Relaxed structures from a DFT study of gaseous SnCl2(NH3); name: amminedichlorotin

They can include metastable forms and fragments. An ion may have rearranged or come apart. Learned potentials proposed many of the starting structures.

The neutral form of SnCl2(NH3) (2 Cl, 3 H, 1 N and 1 Sn atoms, singlet), relaxed in ωB97X-D3(BJ):
7
pbc="F F F"
Sn -0.276 -1.294 -0.992
Cl 2.066 -1.288 -0.454
Cl -0.29 0.686 -2.356
N -0.4 0.28 0.781
H -1.082 0.162 1.523
H -0.553 1.172 0.319
H 0.535 0.282 1.179

The cation of SnCl2(NH3) (2 Cl, 3 H, 1 N and 1 Sn atoms, charge +1, doublet), relaxed in ωB97X-D3(BJ):
7
pbc="F F F"
Sn 0.008 -1.011 -0.994
Cl 2.282 -1.04 -0.844
Cl -0.84 0.513 -2.459
N -0.33 0.22 0.852
H -1.315 0.429 1.015
H 0.155 1.111 0.737
H 0.041 -0.222 1.693

The anion of SnCl2(NH3) (2 Cl, 3 H, 1 N and 1 Sn atoms, charge -1, doublet), relaxed in ωB97X-D3(BJ):
7
pbc="F F F"
Sn 1.805 -0.444 1.501
Cl 2.235 0.732 -0.646
Cl -0.103 0.97 2.232
N -1.226 -0.295 -0.967
H -0.993 -1.248 -0.703
H -1.358 0.193 -0.085
H -0.359 0.092 -1.333

The neutral form of SnCl(NH3) (1 Cl, 3 H, 1 N and 1 Sn atoms, doublet), relaxed in ωB97X-D3(BJ):
6
pbc="F F F"
Sn 0.818 0.389 -1.659
Cl 2.188 -1.04 -0.267
N -0.625 0.207 0.253
H -1.59 0.505 0.162
H -0.599 -0.778 0.495
H -0.192 0.717 1.016

The cation of SnCl(NH3) (1 Cl, 3 H, 1 N and 1 Sn atoms, charge +1, singlet), relaxed in ωB97X-D3(BJ):
6
pbc="F F F"
Sn 0.698 0.769 -1.492
Cl 2.461 -0.187 -0.373
N -0.649 -0.039 0.242
H -1.655 0.054 0.113
H -0.444 -1.027 0.392
H -0.411 0.43 1.117

The anion of SnCl(NH3) (1 Cl, 3 H, 1 N and 1 Sn atoms, charge -1, triplet), relaxed in ωB97X-D3(BJ):
6
pbc="F F F"
Sn 2.198 0.625 -1.409
Cl 0.795 -1.456 -1.68
N -1.045 0.204 0.875
H -0.357 0.045 1.606
H -0.832 -0.497 0.167
H -0.759 1.078 0.441
